Relaxed surfaces of NiCo3 (P4/nmm)

Miller indices refer to the conventional cell with roughly a = 2.5 Å, c = 14.0 Å. A slab's termination, or an adsorbate's site, needn't be the most stable one. Unless it was free, the lattice is the bulk crystal's, which may come from another functional.

A (104) slab (24 Co and 8 Ni atoms, net moment 49.8 μB), relaxed in r2SCAN:
32
Lattice="2.4732 0 0 0 17.1648 0 0 0 20.1048" pbc="T T F"
Co 1.855 1.088 7.08
Co 0.618 3.236 7.082
Co 1.855 5.374 7.062
Co 0.618 7.535 7.097
Ni 1.855 9.675 7.075
Ni 0.618 11.816 7.063
Co 1.855 13.946 7.081
Co 0.618 16.109 7.086
Co 0.618 1.829 9.023
Co 1.855 3.975 9.023
Co 0.618 6.121 8.998
Ni 1.855 8.248 9.042
Co 1.855 12.545 9.016
Co 0.618 14.682 9.024
Co 1.855 16.833 9.019
Ni 0.618 10.41 9.065
Ni 1.855 6.814 11.04
Co 0.618 0.391 11.085
Co 1.855 2.542 11.081
Co 0.618 4.679 11.089
Ni 0.618 8.976 11.062
Co 1.855 11.103 11.106
Co 0.618 13.249 11.082
Co 1.855 15.395 11.081
Co 1.855 1.115 13.019
Co 0.618 3.278 13.024
Ni 1.855 5.408 13.042
Ni 0.618 7.549 13.03
Co 1.855 9.69 13.007
Co 0.618 11.85 13.042
Co 1.855 13.988 13.023
Co 0.618 16.136 13.025

A (104) slab with H2O added as an adsorbate (48 Co, 2 H, 16 Ni and 1 O atoms, net moment 99.8 μB), relaxed in r2SCAN with the first 32 atoms held:
67
Lattice="4.9465 0 0 0 17.1648 0 0 0 20.1048" pbc="T T F"
Co 1.855 1.088 5.83
Co 4.328 1.088 5.83
Co 0.618 3.236 5.832
Co 3.092 3.236 5.832
Co 1.855 5.374 5.812
Co 4.328 5.374 5.812
Co 0.618 7.535 5.847
Co 3.092 7.535 5.847
Ni 1.855 9.675 5.825
Ni 4.328 9.675 5.825
Ni 0.618 11.816 5.813
Ni 3.092 11.816 5.813
Co 1.855 13.946 5.831
Co 4.328 13.946 5.831
Co 0.618 16.109 5.836
Co 3.092 16.109 5.836
Co 0.618 6.121 7.748
Co 3.092 6.121 7.748
Co 0.618 1.829 7.773
Co 3.092 1.829 7.773
Co 1.855 3.975 7.773
Co 4.328 3.975 7.773
Ni 1.855 8.248 7.792
Ni 4.328 8.248 7.792
Ni 0.618 10.41 7.815
Ni 3.092 10.41 7.815
Co 1.855 12.545 7.766
Co 4.328 12.545 7.766
Co 0.618 14.682 7.774
Co 3.092 14.682 7.774
Co 1.855 16.833 7.769
Co 4.328 16.833 7.769
Co 3.091 0.392 9.819
Co 1.853 2.541 9.824
Co 4.33 2.54 9.827
Co 0.618 4.678 9.84
Co 3.092 4.677 9.838
Ni 1.855 6.811 9.791
Ni 4.328 6.811 9.791
Ni 0.618 8.971 9.814
Ni 3.091 8.971 9.814
Co 0.616 13.237 9.827
Co 3.091 13.242 9.819
Co 0.616 0.371 9.866
Co 1.854 11.095 9.858
Co 4.328 11.095 9.858
Co 1.839 15.395 9.851
Co 4.335 15.393 9.851
Co 3.092 16.136 11.747
Co 1.867 1.132 11.752
Co 4.316 1.131 11.76
Co 0.619 3.273 11.777
Co 3.091 3.279 11.775
Ni 1.855 5.405 11.793
Ni 4.328 5.405 11.793
Ni 0.618 7.544 11.782
Ni 3.092 7.543 11.781
Co 1.855 9.683 11.761
Co 4.328 9.683 11.761
Co 0.619 11.843 11.796
Co 3.091 11.835 11.794
Co 1.868 13.961 11.754
Co 4.32 13.964 11.764
Co 0.615 16.13 11.914
O 0.651 16.148 14.122
H 1.12 16.965 14.342
H 1.262 15.435 14.351

A (104) slab with NH3 added as an adsorbate (48 Co, 3 H, 1 N and 16 Ni atoms, net moment 99.7 μB), relaxed in r2SCAN with the first 32 atoms held:
68
Lattice="4.9465 0 0 0 17.1648 0 0 0 20.1048" pbc="T T F"
Co 1.855 1.088 5.83
Co 4.328 1.088 5.83
Co 0.618 3.236 5.832
Co 3.092 3.236 5.832
Co 1.855 5.374 5.812
Co 4.328 5.374 5.812
Co 0.618 7.535 5.847
Co 3.092 7.535 5.847
Ni 1.855 9.675 5.825
Ni 4.328 9.675 5.825
Ni 0.618 11.816 5.813
Ni 3.092 11.816 5.813
Co 1.855 13.946 5.831
Co 4.328 13.946 5.831
Co 0.618 16.109 5.836
Co 3.092 16.109 5.836
Co 0.618 6.121 7.748
Co 3.092 6.121 7.748
Co 0.618 1.829 7.773
Co 3.092 1.829 7.773
Co 1.855 3.975 7.773
Co 4.328 3.975 7.773
Ni 1.855 8.248 7.792
Ni 4.328 8.248 7.792
Ni 0.618 10.41 7.815
Ni 3.092 10.41 7.815
Co 1.855 12.545 7.766
Co 4.328 12.545 7.766
Co 0.618 14.682 7.774
Co 3.092 14.682 7.774
Co 1.855 16.833 7.769
Co 4.328 16.833 7.769
Co 0.618 0.386 9.839
Co 3.092 0.39 9.837
Co 1.856 2.538 9.828
Co 4.327 2.538 9.828
Co 0.618 4.686 9.827
Co 3.092 4.674 9.833
Ni 1.846 6.822 9.808
Ni 4.337 6.821 9.809
Ni 0.618 8.957 9.836
Ni 3.092 8.973 9.802
Co 1.855 11.102 9.849
Co 3.092 13.248 9.836
Co 0.619 13.25 9.836
Co 1.855 15.393 9.833
Co 4.329 15.393 9.833
Co 4.329 11.102 9.851
Ni 3.09 7.565 11.743
Co 1.865 9.718 11.748
Co 1.855 1.11 11.772
Co 4.328 1.111 11.772
Co 0.619 3.273 11.768
Co 3.092 3.269 11.775
Ni 1.863 5.385 11.773
Ni 4.32 5.385 11.775
Co 4.319 9.717 11.751
Co 0.619 11.851 11.801
Co 3.091 11.857 11.803
Co 1.855 13.988 11.779
Co 4.329 13.988 11.779
Co 0.618 16.134 11.779
Co 3.092 16.135 11.778
Ni 0.619 7.548 11.969
N 0.609 7.494 13.996
H 1.164 6.717 14.342
H 4.608 7.379 14.34
H 0.984 8.357 14.377

A (104) slab with NH3 added as an adsorbate (48 Co, 3 H, 1 N and 16 Ni atoms, net moment 99.9 μB), relaxed in r2SCAN with the first 32 atoms held:
68
Lattice="4.9465 0 0 0 17.1648 0 0 0 20.1048" pbc="T T F"
Co 1.855 1.088 5.83
Co 4.328 1.088 5.83
Co 0.618 3.236 5.832
Co 3.092 3.236 5.832
Co 1.855 5.374 5.812
Co 4.328 5.374 5.812
Co 0.618 7.535 5.847
Co 3.092 7.535 5.847
Ni 1.855 9.675 5.825
Ni 4.328 9.675 5.825
Ni 0.618 11.816 5.813
Ni 3.092 11.816 5.813
Co 1.855 13.946 5.831
Co 4.328 13.946 5.831
Co 0.618 16.109 5.836
Co 3.092 16.109 5.836
Co 0.618 6.121 7.748
Co 3.092 6.121 7.748
Co 0.618 1.829 7.773
Co 3.092 1.829 7.773
Co 1.855 3.975 7.773
Co 4.328 3.975 7.773
Ni 1.855 8.248 7.792
Ni 4.328 8.248 7.792
Ni 0.618 10.41 7.815
Ni 3.092 10.41 7.815
Co 1.855 12.545 7.766
Co 4.328 12.545 7.766
Co 0.618 14.682 7.774
Co 3.092 14.682 7.774
Co 1.855 16.833 7.769
Co 4.328 16.833 7.769
Co 3.092 0.394 9.815
Co 1.852 2.541 9.824
Co 4.331 2.541 9.824
Co 0.618 4.679 9.839
Co 3.092 4.677 9.838
Ni 1.855 6.811 9.792
Ni 4.328 6.811 9.792
Ni 0.618 8.971 9.815
Ni 3.092 8.971 9.815
Co 0.618 13.237 9.826
Co 3.092 13.242 9.817
Co 1.841 15.395 9.849
Co 4.342 15.394 9.85
Co 0.618 0.368 9.871
Co 1.854 11.095 9.857
Co 4.329 11.095 9.857
Co 3.091 16.137 11.738
Co 1.869 1.131 11.755
Co 4.315 1.131 11.756
Co 0.618 3.272 11.776
Co 3.091 3.279 11.774
Ni 1.855 5.405 11.793
Ni 4.328 5.405 11.793
Ni 0.618 7.545 11.783
Ni 3.092 7.544 11.781
Co 1.855 9.686 11.762
Co 4.328 9.686 11.762
Co 0.619 11.847 11.796
Co 3.092 11.838 11.795
Co 1.867 13.967 11.758
Co 4.316 13.967 11.759
Co 0.619 16.131 11.963
N 0.617 16.169 14.068
H 0.7 15.229 14.442
H 4.704 16.578 14.418
H 1.39 16.725 14.418
